Relaxed crystal structures

Pt3S2 (R32), relaxed in r2SCAN:
{"group": "R32", "cell": {"a": 6.144, "c": 7.841}, "sites": [["Pt", "9d", 0.7435, 0, 0], ["S", "6c", 0, 0, 0.257]]}

Pt3Se2 (R32), relaxed in r2SCAN:
{"group": "R32", "cell": {"a": 6.439, "c": 7.864}, "sites": [["Pt", "9d", 0.751, 0, 0], ["Se", "6c", 0, 0, 0.2639]]}
